Relaxed surfaces of La3Te4 (I-43d)

Miller indices refer to the conventional cell with roughly a = 9.7 Å. A slab's termination, or an adsorbate's site, needn't be the most stable one. Unless it was free, the lattice is the bulk crystal's, which may come from another functional.

A (211) slab (18 La and 24 Te atoms), relaxed in RPBE with the first 18 atoms held:
42
Lattice="8.4823 0 0 0 13.8515 0 0 0 27.4406" pbc="T T F"
Te 3.816 0 11.623
Te 8.057 6.926 11.623
Te 5.23 9.347 11.819
Te 0.988 11.43 11.819
Te 2.689 3.463 12.42
Te 6.931 3.463 12.42
La 0.707 0.866 12.92
La 4.948 6.06 12.92
Te 2.402 7.967 13.818
Te 6.643 12.81 13.818
La 7.775 9.523 13.919
La 3.534 11.254 13.919
La 4.948 1.731 14.419
La 0.707 5.194 14.419
Te 2.402 0 15.622
Te 6.643 6.926 15.622
Te 8.057 2.421 15.817
Te 3.816 4.505 15.817
Te 2.735 1.98 7.917
Te 6.976 4.946 7.917
Te 8.41 10.203 8.413
Te 4.169 10.574 8.413
La 6.264 7.877 9.036
La 2.023 12.9 9.036
Te 7.835 0.912 9.736
Te 3.594 6.014 9.736
La 5.04 3.024 9.765
La 0.799 3.902 9.765
La 2.196 8.786 10.469
La 6.438 11.991 10.469
Te 1.282 10.315 16.785
Te 5.523 10.462 16.785
La 3.561 7.645 16.907
La 7.802 13.132 16.907
La 2.16 2.517 17.778
La 6.401 4.409 17.778
Te 5.214 1.249 18.138
Te 0.973 5.677 18.138
La 7.603 8.316 18.217
La 3.362 12.461 18.217
Te 0.953 0.132 19.573
Te 5.194 6.794 19.573

A (211) slab (18 La and 24 Te atoms), relaxed in RPBE with the first 22 atoms held:
42
Lattice="8.4823 0 0 0 13.8515 0 0 0 27.4406" pbc="T T F"
Te 0.953 0.132 6.618
Te 5.194 6.794 6.618
La 7.603 8.316 7.973
La 3.362 12.461 7.973
Te 5.214 1.249 8.053
Te 0.973 5.677 8.053
La 2.16 2.517 8.412
La 6.401 4.409 8.412
La 3.561 7.645 9.284
La 7.802 13.132 9.284
Te 1.282 10.315 9.406
Te 5.523 10.462 9.406
Te 8.057 2.421 10.373
Te 3.816 4.505 10.373
Te 2.402 0 10.569
Te 6.643 6.926 10.569
La 4.948 1.731 11.771
La 0.707 5.194 11.771
La 7.775 9.523 12.271
La 3.534 11.254 12.271
Te 2.402 7.967 12.373
Te 6.643 12.81 12.373
La 0.676 0.904 13.296
La 4.917 6.022 13.296
Te 2.738 3.461 13.777
Te 6.979 3.465 13.777
Te 5.247 9.283 14.246
Te 1.006 11.494 14.246
Te 3.858 0.02 14.632
Te 8.099 6.906 14.632
La 2.213 8.813 15.663
La 6.454 11.964 15.663
La 5.043 3.007 16.432
La 0.802 3.918 16.432
Te 7.835 0.896 16.459
Te 3.594 6.03 16.459
La 6.27 7.875 17.131
La 2.029 12.903 17.131
Te 8.432 10.214 17.713
Te 4.191 10.563 17.713
Te 2.729 1.981 18.28
Te 6.97 4.945 18.28

A (211) slab with H added as an adsorbate (1 H, 18 La and 24 Te atoms), relaxed in RPBE with the first 20 atoms held:
43
Lattice="8.4823 0 0 0 13.8515 0 0 0 27.4406" pbc="T T F"
Te 2.735 1.98 6.667
Te 6.976 4.946 6.667
Te 8.41 10.203 7.163
Te 4.169 10.574 7.163
La 6.264 7.877 7.786
La 2.023 12.9 7.786
Te 7.835 0.912 8.486
La 5.04 3.024 8.515
La 0.799 3.902 8.515
Te 3.594 6.014 8.486
La 2.196 8.786 9.219
La 6.438 11.991 9.219
Te 3.816 0 10.373
Te 8.057 6.926 10.373
Te 5.23 9.347 10.569
Te 0.988 11.43 10.569
Te 2.689 3.463 11.17
Te 6.931 3.463 11.17
La 0.707 0.866 11.67
La 4.948 6.06 11.67
Te 6.613 12.749 12.603
Te 2.43 7.987 12.723
La 7.793 9.555 12.737
La 3.554 11.184 12.764
La 4.911 1.73 13.11
La 0.715 5.178 13.182
Te 2.392 0 14.249
Te 6.67 6.916 14.289
Te 8.015 2.365 14.48
Te 3.778 4.542 14.524
Te 1.199 10.481 15.304
Te 5.513 10.401 15.634
La 7.693 13.143 15.671
La 3.269 7.714 16.006
La 2.133 2.431 16.438
La 6.322 4.384 16.464
Te 5.164 1.227 16.85
Te 0.888 5.413 16.818
La 7.882 8.245 16.947
La 3.294 12.435 16.89
H 1.635 8.341 17.465
Te 0.905 0.095 18.282
Te 5.347 6.782 18.308

A (211) slab with H added as an adsorbate (1 H, 18 La and 24 Te atoms), relaxed in RPBE with the first 22 atoms held:
43
Lattice="8.4823 0 0 0 13.8515 0 0 0 27.4406" pbc="T T F"
Te 0.953 0.132 6.618
Te 5.194 6.794 6.618
La 7.603 8.316 7.973
La 3.362 12.461 7.973
Te 5.214 1.249 8.053
Te 0.973 5.677 8.053
La 2.16 2.517 8.412
La 6.401 4.409 8.412
La 3.561 7.645 9.284
La 7.802 13.132 9.284
Te 1.282 10.315 9.406
Te 5.523 10.462 9.406
Te 8.057 2.421 10.373
Te 3.816 4.505 10.373
Te 2.402 0 10.569
Te 6.643 6.926 10.569
La 4.948 1.731 11.771
La 0.707 5.194 11.771
La 7.775 9.523 12.271
La 3.534 11.254 12.271
Te 2.402 7.967 12.373
Te 6.643 12.81 12.373
La 0.668 0.847 13.328
La 4.91 6.011 13.304
Te 2.716 3.439 13.749
Te 6.962 3.453 13.783
Te 5.262 9.355 14.31
Te 1.021 11.458 14.29
Te 3.81 0.037 14.459
Te 8.076 6.897 14.625
La 2.164 8.776 15.699
La 6.208 12.024 16.051
La 0.821 3.968 16.421
Te 3.629 5.972 16.408
Te 7.96 0.87 16.453
La 5.103 2.84 16.47
La 6.269 7.823 17.174
La 2.367 12.949 17.167
H 4.656 13.253 17.218
Te 8.404 10.164 17.739
Te 4.094 10.252 17.879
Te 2.704 2.113 18.311
Te 6.96 4.86 18.283

A (211) slab with H added as an adsorbate (1 H, 18 La and 24 Te atoms), relaxed in RPBE with the first 20 atoms held:
43
Lattice="8.4823 0 0 0 13.8515 0 0 0 27.4406" pbc="T T F"
Te 2.735 1.98 6.667
Te 6.976 4.946 6.667
Te 8.41 10.203 7.163
Te 4.169 10.574 7.163
La 6.264 7.877 7.786
La 2.023 12.9 7.786
Te 7.835 0.912 8.486
La 5.04 3.024 8.515
La 0.799 3.902 8.515
Te 3.594 6.014 8.486
La 2.196 8.786 9.219
La 6.438 11.991 9.219
Te 3.816 0 10.373
Te 8.057 6.926 10.373
Te 5.23 9.347 10.569
Te 0.988 11.43 10.569
Te 2.689 3.463 11.17
Te 6.931 3.463 11.17
La 0.707 0.866 11.67
La 4.948 6.06 11.67
Te 2.401 8.004 12.604
Te 6.628 12.743 12.636
La 7.803 9.578 12.739
La 3.552 11.177 12.786
La 4.933 1.707 13.133
La 0.682 5.221 13.146
Te 6.636 6.976 14.289
Te 2.369 13.837 14.283
Te 8.06 2.4 14.489
Te 3.839 4.528 14.471
Te 1.269 10.334 15.439
Te 5.479 10.463 15.65
La 3.586 7.62 15.663
La 7.749 13.152 15.711
La 2.174 2.551 16.432
La 6.395 4.403 16.442
Te 5.18 1.244 16.8
Te 0.948 5.69 16.759
La 3.254 12.475 16.962
La 7.642 8.434 17.248
Te 0.926 0.287 18.281
Te 5.17 6.674 18.285
H 8.401 9.751 18.739

A (211) slab with Cl added as an adsorbate (1 Cl, 18 La and 24 Te atoms), relaxed in RPBE with the first 20 atoms held:
43
Lattice="8.4823 0 0 0 13.8515 0 0 0 27.4406" pbc="T T F"
Te 2.735 1.98 6.667
Te 6.976 4.946 6.667
Te 8.41 10.203 7.163
Te 4.169 10.574 7.163
La 6.264 7.877 7.786
La 2.023 12.9 7.786
Te 7.835 0.912 8.486
La 5.04 3.024 8.515
La 0.799 3.902 8.515
Te 3.594 6.014 8.486
La 2.196 8.786 9.219
La 6.438 11.991 9.219
Te 3.816 0 10.373
Te 8.057 6.926 10.373
Te 5.23 9.347 10.569
Te 0.988 11.43 10.569
Te 2.689 3.463 11.17
Te 6.931 3.463 11.17
La 0.707 0.866 11.67
La 4.948 6.06 11.67
La 7.769 9.526 12.618
Te 6.615 12.754 12.586
Te 2.449 7.98 12.702
La 3.572 11.196 12.751
La 4.902 1.725 13.148
La 0.731 5.208 13.184
Te 6.671 6.966 14.327
Te 2.375 13.823 14.294
Te 8.036 2.41 14.491
Te 3.839 4.549 14.542
Te 1.114 10.48 15.088
Te 5.524 10.452 15.647
La 7.655 13.208 15.647
La 3.521 7.732 15.935
La 2.139 2.46 16.444
La 6.409 4.409 16.473
Te 5.092 1.147 16.804
Te 0.988 5.578 16.806
La 7.914 8.376 16.983
La 3.091 12.149 16.989
Cl 2.178 9.329 18.206
Te 0.875 0.132 18.273
Te 5.487 6.809 18.323

A (211) slab with Cl added as an adsorbate (1 Cl, 18 La and 24 Te atoms), relaxed in RPBE with the first 20 atoms held:
43
Lattice="8.4823 0 0 0 13.8515 0 0 0 27.4406" pbc="T T F"
Te 2.735 1.98 6.667
Te 6.976 4.946 6.667
Te 8.41 10.203 7.163
Te 4.169 10.574 7.163
La 6.264 7.877 7.786
La 2.023 12.9 7.786
Te 7.835 0.912 8.486
La 5.04 3.024 8.515
La 0.799 3.902 8.515
Te 3.594 6.014 8.486
La 2.196 8.786 9.219
La 6.438 11.991 9.219
Te 3.816 0 10.373
Te 8.057 6.926 10.373
Te 5.23 9.347 10.569
Te 0.988 11.43 10.569
Te 2.689 3.463 11.17
Te 6.931 3.463 11.17
La 0.707 0.866 11.67
La 4.948 6.06 11.67
Te 2.403 8.004 12.602
Te 6.625 12.734 12.631
La 7.813 9.567 12.72
La 3.556 11.18 12.781
La 4.93 1.704 13.13
La 0.682 5.219 13.148
Te 6.636 6.986 14.299
Te 2.369 13.829 14.283
Te 8.059 2.393 14.478
Te 3.838 4.527 14.465
Te 1.251 10.329 15.437
La 3.573 7.619 15.666
Te 5.472 10.464 15.684
La 7.736 13.154 15.698
La 2.173 2.55 16.423
La 6.394 4.39 16.431
Te 0.941 5.683 16.736
Te 5.172 1.238 16.793
La 3.242 12.473 16.975
La 7.634 8.417 17.274
Te 0.908 0.293 18.268
Te 5.157 6.645 18.265
Cl 0.079 9.648 19.393

A (211) slab (18 La and 24 Te atoms), relaxed in RPBE with the first 20 atoms held:
42
Lattice="8.4823 0 0 0 13.8515 0 0 0 27.4406" pbc="T T F"
Te 2.735 1.98 6.667
Te 6.976 4.946 6.667
Te 8.41 10.203 7.163
Te 4.169 10.574 7.163
La 6.264 7.877 7.786
La 2.023 12.9 7.786
Te 7.835 0.912 8.486
La 5.04 3.024 8.515
La 0.799 3.902 8.515
Te 3.594 6.014 8.486
La 2.196 8.786 9.219
La 6.438 11.991 9.219
Te 3.816 0 10.373
Te 8.057 6.926 10.373
Te 5.23 9.347 10.569
Te 0.988 11.43 10.569
Te 2.689 3.463 11.17
Te 6.931 3.463 11.17
La 0.707 0.866 11.67
La 4.948 6.06 11.67
Te 2.386 8.013 12.615
Te 6.634 12.762 12.617
La 7.786 9.607 12.773
La 3.546 11.16 12.794
La 4.949 1.711 13.138
La 0.712 5.214 13.146
Te 6.632 6.929 14.272
Te 2.389 13.845 14.271
Te 8.076 2.407 14.49
Te 3.84 4.516 14.491
Te 1.316 10.343 15.528
Te 5.558 10.44 15.557
La 3.588 7.641 15.66
La 7.823 13.144 15.67
La 2.178 2.514 16.45
La 6.421 4.4 16.455
Te 5.231 1.271 16.823
Te 0.992 5.646 16.83
La 7.642 8.282 16.895
La 3.386 12.496 16.902
Te 0.998 0.16 18.299
Te 5.257 6.76 18.29
